Relaxed structures: Fm-3m BaO(100) on I4/mmm Sr2ZnN2(001)

5 cells of BaO(100) on 5 of Sr2ZnN2(001), with [03-1] along [2-10]; the film is strained by −1.5% and −1.5% in the plane and +1.3% along its normal. The learned potential PET-MAD placed the film on the substrate, for up to three pairs of terminations. DFT then relaxed up to 6 Å on each side of the interface, with the rest of the substrate held and the rest of the film rigid, and the same atoms of each slab alone.

The interface (35 Ba, 40 N, 35 O, 40 Sr and 20 Zn atoms), relaxed in r2SCAN+rVV10:
170
Lattice="3.8412 7.6824 0 -7.6824 3.8412 0 0 0 56" pbc="T T F"
Sr -7.677 3.843 6.515
Sr -3.836 3.843 6.515
Sr 0.005 3.843 6.515
Sr -3.836 7.684 6.515
Sr 0.005 7.684 6.515
N -1.917 1.92 6.805
N -5.758 5.762 6.805
N -1.917 5.762 6.805
N 1.924 5.762 6.805
N -1.917 9.603 6.805
Zn -1.919 1.922 8.625
Zn -5.76 5.763 8.625
Zn -1.919 5.763 8.625
Zn 1.922 5.763 8.625
Zn -1.919 9.604 8.625
N -1.922 1.92 10.449
N -5.763 5.762 10.449
N -1.922 5.762 10.449
N 1.92 5.762 10.449
N -1.922 9.603 10.449
Sr -3.845 3.841 10.631
Sr -0.004 3.841 10.631
Sr -3.845 7.682 10.631
Sr -0.004 7.682 10.631
Sr 3.837 7.682 10.631
Sr -1.921 1.921 12.975
Sr -5.762 5.762 12.975
Sr -1.921 5.762 12.975
Sr 1.921 5.762 12.975
Sr -1.921 9.603 12.975
N 0 0 13.171
N -3.841 3.841 13.171
N 0 3.841 13.171
N -3.841 7.682 13.171
N 0 7.682 13.171
Zn 0 0 14.998
Zn -3.841 3.841 14.998
Zn 0 3.841 14.998
Zn -3.841 7.682 14.998
Zn 0 7.682 14.998
N 0 0 16.824
N -3.841 3.841 16.824
N 0 3.841 16.824
N -3.841 7.682 16.824
N 0 7.682 16.824
Sr -1.921 1.921 17.02
Sr -5.762 5.762 17.02
Sr -1.921 5.762 17.02
Sr 1.921 5.762 17.02
Sr -1.921 9.603 17.02
Sr 0 0 19.367
Sr -3.841 3.841 19.367
Sr 0 3.841 19.367
Sr -3.841 7.682 19.367
Sr 0 7.682 19.367
N -1.921 1.921 19.563
N -5.762 5.762 19.563
N -1.921 5.762 19.563
N 1.921 5.762 19.563
N -1.921 9.603 19.563
Zn -1.921 1.921 21.39
Zn -5.762 5.762 21.39
Zn -1.921 5.762 21.39
Zn 1.921 5.762 21.39
Zn -1.921 9.603 21.39
N -1.921 1.921 23.216
N -5.762 5.762 23.216
N -1.921 5.762 23.216
N 1.921 5.762 23.216
N -1.921 9.603 23.216
Sr 0 0 23.412
Sr -3.841 3.841 23.412
Sr 0 3.841 23.412
Sr -3.841 7.682 23.412
Sr 0 7.682 23.412
Sr -5.754 5.762 25.716
Sr 1.915 5.768 25.741
Sr -1.931 1.912 25.763
Sr -1.921 5.777 25.765
Sr -1.91 9.6 25.757
N -7.675 3.842 25.932
N -3.834 3.833 25.927
N -0.002 3.837 25.974
N -3.846 7.69 25.952
N -0.009 7.675 25.952
Zn -3.857 3.819 27.749
Zn -3.833 11.492 27.747
Zn -0.06 3.894 27.785
Zn -3.76 7.717 27.775
Zn -0.009 7.753 27.792
Sr -5.752 5.863 29.494
N -3.942 3.933 29.562
N -0.022 3.907 29.621
N -3.812 7.677 29.599
N 0.104 7.802 29.606
N -3.84 11.515 29.569
Sr 1.865 5.78 29.666
Sr -1.704 1.84 29.912
Sr -2.105 5.632 29.936
Sr -1.89 9.744 29.962
Ba -0.068 4.376 32.592
O -2.042 10.157 32.634
O -0.685 1.768 32.71
O -2.736 4.961 32.726
Ba 2.977 6.82 32.748
Ba -2.54 7.541 32.737
Ba -3.296 2.037 32.822
Ba -5.413 5.136 32.754
O 0.351 7.072 33.031
O -5.175 7.862 32.96
O -5.503 5.137 35.33
Ba -0.525 1.755 35.483
O -3.223 2.145 35.452
Ba -2.769 4.829 35.472
O 3.003 6.758 35.48
Ba 0.251 7.059 35.531
O -2.465 7.52 35.481
Ba -5.159 7.892 35.523
O -0.159 4.375 35.587
Ba -2.06 10.162 35.558
O -0.515 1.735 38.321
Ba -3.204 2.119 38.321
Ba -0.131 4.424 38.321
O -2.82 4.808 38.321
Ba -5.508 5.192 38.321
Ba 2.942 6.729 38.321
O 0.253 7.113 38.321
Ba -2.435 7.497 38.321
O -5.124 7.881 38.321
O -2.051 10.186 38.321
Ba -0.515 1.735 41.115
O -3.204 2.119 41.115
O -0.131 4.424 41.115
Ba -2.82 4.808 41.115
O -5.508 5.192 41.115
O 2.942 6.729 41.115
Ba 0.253 7.113 41.115
O -2.435 7.497 41.115
Ba -5.124 7.881 41.115
Ba -2.051 10.186 41.115
O -0.515 1.735 43.909
Ba -3.204 2.119 43.909
Ba -0.131 4.424 43.909
O -2.82 4.808 43.909
Ba -5.508 5.192 43.909
Ba 2.942 6.729 43.909
O 0.253 7.113 43.909
Ba -2.435 7.497 43.909
O -5.124 7.881 43.909
O -2.051 10.186 43.909
Ba -0.513 1.737 46.717
Ba -2.818 4.81 46.717
Ba 0.255 7.115 46.717
Ba -5.123 7.883 46.717
Ba -2.05 10.188 46.717
O -3.211 2.12 46.778
O -0.138 4.425 46.778
O -5.516 5.193 46.778
O 2.935 6.729 46.778
O -2.443 7.498 46.778
O -0.518 1.724 49.33
O -2.822 4.797 49.33
O 0.251 7.102 49.33
O -5.127 7.87 49.33
O -2.054 10.175 49.33
Ba -3.204 2.116 49.486
Ba -0.131 4.421 49.486
Ba -5.509 5.189 49.486
Ba 2.942 6.725 49.486
Ba -2.436 7.494 49.486

The strained slab of Fm-3m BaO(100) alone (35 Ba and 35 O atoms), relaxed in r2SCAN+rVV10:
70
Lattice="3.8412 7.6824 0 -7.6824 3.8412 0 0 0 30.24" pbc="T T F"
Ba -3.203 2.123 6.758
Ba -0.13 4.428 6.758
Ba -5.507 5.196 6.758
Ba 2.943 6.733 6.758
Ba -2.434 7.501 6.758
O -0.514 1.737 6.908
O -2.819 4.809 6.908
O 0.254 7.114 6.908
O -5.124 7.882 6.908
O -2.051 10.187 6.908
O -3.203 2.124 9.432
O -0.13 4.428 9.432
O -5.508 5.197 9.432
O 2.943 6.733 9.432
O -2.435 7.501 9.432
Ba -0.513 1.74 9.522
Ba -2.818 4.812 9.522
Ba 0.255 7.117 9.522
Ba -5.123 7.886 9.522
Ba -2.05 10.19 9.522
O -0.512 1.741 12.326
Ba -3.201 2.125 12.326
Ba -0.128 4.43 12.326
O -2.817 4.814 12.326
Ba -5.505 5.198 12.326
Ba 2.945 6.735 12.326
O 0.257 7.119 12.326
Ba -2.432 7.503 12.326
O -5.121 7.887 12.326
O -2.048 10.192 12.326
Ba -0.512 1.741 15.12
O -3.201 2.125 15.12
O -0.128 4.43 15.12
Ba -2.817 4.814 15.12
O -5.505 5.198 15.12
O 2.945 6.735 15.12
Ba 0.257 7.119 15.12
O -2.432 7.503 15.12
Ba -5.121 7.887 15.12
Ba -2.048 10.192 15.12
O -0.512 1.741 17.914
Ba -3.201 2.125 17.914
Ba -0.128 4.43 17.914
O -2.817 4.814 17.914
Ba -5.505 5.198 17.914
Ba 2.945 6.735 17.914
O 0.257 7.119 17.914
Ba -2.432 7.503 17.914
O -5.121 7.887 17.914
O -2.048 10.192 17.914
Ba -0.51 1.743 20.721
Ba -2.815 4.816 20.721
Ba 0.258 7.121 20.721
Ba -5.12 7.889 20.721
Ba -2.047 10.194 20.721
O -3.208 2.126 20.783
O -0.135 4.431 20.783
O -5.513 5.199 20.783
O 2.938 6.735 20.783
O -2.44 7.503 20.783
O -0.515 1.73 23.334
O -2.819 4.803 23.334
O 0.254 7.107 23.334
O -5.124 7.876 23.334
O -2.051 10.18 23.334
Ba -3.201 2.122 23.49
Ba -0.128 4.426 23.49
Ba -5.505 5.195 23.49
Ba 2.945 6.731 23.49
Ba -2.432 7.5 23.49
